Relaxed structures from a DFT study of atomic H adsorbed on Mo(110) precovered with 11.4 H per nm²

They can include metastable forms and reference structures, such as a clean host or a free molecule. Learned potentials proposed many of the starting structures, and made any amorphous part.

A slab (H21Mo100), relaxed in rev-vdW-DF2 with the first 50 atoms held:
121
Lattice="13.6343 0 0 -4.5448 12.8545 0 0 0 20" pbc="T T F"
Mo 0 0 6
Mo 2.727 0 6
Mo 5.454 0 6
Mo 8.181 0 6
Mo 10.907 0 6
Mo -0.909 2.571 6
Mo 1.818 2.571 6
Mo 4.545 2.571 6
Mo 7.272 2.571 6
Mo 9.998 2.571 6
Mo -1.818 5.142 6
Mo 0.909 5.142 6
Mo 3.636 5.142 6
Mo 6.363 5.142 6
Mo 9.089 5.142 6
Mo -2.727 7.713 6
Mo 0 7.713 6
Mo 2.727 7.713 6
Mo 5.454 7.713 6
Mo 8.181 7.713 6
Mo -3.636 10.284 6
Mo -0.909 10.284 6
Mo 1.818 10.284 6
Mo 4.545 10.284 6
Mo 7.272 10.284 6
Mo 0.909 1.286 8.226
Mo 3.636 1.286 8.226
Mo 6.363 1.286 8.226
Mo 9.089 1.286 8.226
Mo 11.816 1.286 8.226
Mo 0 3.856 8.226
Mo 2.727 3.856 8.226
Mo 5.454 3.856 8.226
Mo 8.181 3.856 8.226
Mo 10.907 3.856 8.226
Mo -0.909 6.427 8.226
Mo 1.818 6.427 8.226
Mo 4.545 6.427 8.226
Mo 7.272 6.427 8.226
Mo 9.999 6.427 8.226
Mo -1.818 8.998 8.226
Mo 0.909 8.998 8.226
Mo 3.636 8.998 8.226
Mo 6.363 8.998 8.226
Mo 9.089 8.998 8.226
Mo -2.727 11.569 8.226
Mo 0 11.569 8.226
Mo 2.727 11.569 8.226
Mo 5.454 11.569 8.226
Mo 8.181 11.569 8.226
Mo 8.186 0.005 10.443
Mo -0.9 2.565 10.444
Mo -1.814 5.136 10.445
Mo 3.641 5.139 10.446
Mo 9.091 5.141 10.45
Mo -2.72 7.708 10.446
Mo -0.015 7.705 10.445
Mo 1.827 10.277 10.44
Mo 7.284 10.273 10.449
Mo -1.804 12.85 10.45
Mo 0.927 12.849 10.449
Mo 1.824 2.567 10.455
Mo 4.552 2.565 10.452
Mo 7.275 2.567 10.454
Mo 10 2.574 10.452
Mo 0.911 5.144 10.451
Mo 6.365 5.137 10.456
Mo 2.729 7.717 10.456
Mo 5.465 7.705 10.452
Mo 8.188 7.701 10.455
Mo -3.622 10.278 10.451
Mo -0.903 10.274 10.454
Mo 4.549 10.273 10.453
Mo -4.536 12.848 10.454
Mo 6.361 12.85 10.452
Mo 6.407 1.236 12.645
Mo 0.951 1.261 12.634
Mo 3.674 1.259 12.645
Mo 11.867 1.263 12.644
Mo 0 3.842 12.646
Mo 2.761 3.827 12.635
Mo 5.497 3.835 12.63
Mo 10.93 3.832 12.599
Mo -0.905 6.422 12.623
Mo 1.833 6.401 12.602
Mo 4.551 6.418 12.644
Mo 7.318 6.401 12.649
Mo 10.054 6.386 12.597
Mo 9.143 8.946 12.608
Mo -1.765 8.975 12.626
Mo 0.965 8.985 12.647
Mo 3.644 8.988 12.603
Mo 6.366 8.989 12.649
Mo 2.778 11.528 12.622
Mo 8.233 11.538 12.641
Mo 0.044 11.555 12.614
Mo 5.497 11.551 12.602
Mo 9.128 1.24 12.656
Mo 8.225 3.822 12.655
Mo -2.684 11.534 12.652
H 4.95 0.346 13.744
H 7.683 0.327 13.746
H 2.223 0.35 13.729
H 10.422 0.354 13.73
H 13.14 0.362 13.735
H 1.302 2.929 13.712
H 4.044 2.929 13.725
H 6.77 2.918 13.723
H 9.499 2.908 13.731
H 12.189 2.956 13.743
H 0.372 5.495 13.711
H 3.1 5.519 13.722
H 5.851 5.506 13.715
H 8.604 5.492 13.729
H -0.481 8.069 13.732
H 4.926 8.081 13.725
H 7.685 8.074 13.713
H -1.374 10.631 13.723
H 6.758 10.644 13.721
H 9.518 10.613 13.728
H 2.379 9.88 13.767
